Relaxed point defects in Co3Pt5 (Cmmm)

Each is one defect in a periodic cell, named by the atoms that it adds and removes. Nearby atoms may have rearranged, and its site needn't be the most stable one. Unless it was free, the lattice is the bulk crystal's, which may come from another functional.

One interstitial Ga atom (Co24GaPt40, net moment 66.4 μB), relaxed in r2SCAN with the lattice free:
65
Lattice="-7.7066 0.0028 -7.614 7.7066 0.0028 -7.614 0 -7.7717 -7.6111" pbc="T T T"
Pt -1.839 -7.743 -20.911
Pt 1.804 -7.704 -20.917
Co -0.017 -7.709 -19.001
Pt -1.693 -5.849 -18.983
Pt -1.834 -7.749 -17.072
Pt 1.79 -7.695 -17.078
Co 0.012 -5.78 -17.07
Co 3.841 -5.77 -17.083
Co 0.021 -1.897 -17.067
Co -3.866 -5.843 -16.913
Pt -3.866 -7.728 -15.185
Co -0.011 -7.723 -15.186
Pt 3.841 -7.714 -15.176
Co 7.692 -7.723 -15.186
Pt -1.92 -5.778 -15.209
Pt 1.898 -5.766 -15.178
Pt -0.017 -3.838 -15.19
Co 3.841 -3.841 -15.173
Pt -1.922 -1.913 -15.182
Pt 1.896 -1.903 -15.169
Co -3.866 -3.925 -15.147
Co 3.841 -5.827 -13.457
Pt -1.83 -7.707 -13.303
Pt 1.813 -7.745 -13.297
Co -7.689 -5.786 -13.298
Co -3.866 -5.794 -13.283
Co -0.044 -5.786 -13.298
Pt -5.672 -3.843 -13.288
Pt -2.06 -3.843 -13.288
Co -3.866 -1.904 -13.268
Co -0.047 -1.887 -13.318
Pt 2.06 -3.842 -13.225
Pt 5.621 -3.842 -13.225
Co -0.009 -7.712 -11.387
Pt 3.841 -7.637 -11.371
Pt 1.667 -5.852 -11.369
Pt -5.737 -5.799 -11.373
Pt -1.996 -5.799 -11.373
Co 3.841 -4.871 -11.376
Pt -7.641 -3.848 -11.377
Co -3.866 -3.843 -11.372
Pt -0.091 -3.848 -11.377
Co 3.841 -2.778 -11.427
Pt -5.751 -1.885 -11.387
Pt -1.982 -1.885 -11.387
Pt 1.637 -1.827 -11.4
Pt 3.841 -0.06 -11.394
Pt 1.809 -7.752 -9.458
Pt -1.815 -7.698 -9.464
Co -0.037 -5.783 -9.456
Pt -5.666 -3.837 -9.463
Pt -2.066 -3.837 -9.463
Pt 2.083 -3.83 -9.536
Pt 5.598 -3.83 -9.536
Co -3.866 -1.892 -9.48
Co -0.047 -1.9 -9.453
Ga 3.841 -1.797 -9.276
Pt -1.924 -5.769 -7.564
Pt 1.895 -5.781 -7.595
Pt -0.008 -3.841 -7.576
Pt -1.922 -1.906 -7.555
Pt 1.896 -1.915 -7.568
Co -3.866 -1.857 -5.882
Co 0.021 -1.89 -5.704
Pt -1.663 -1.83 -3.786
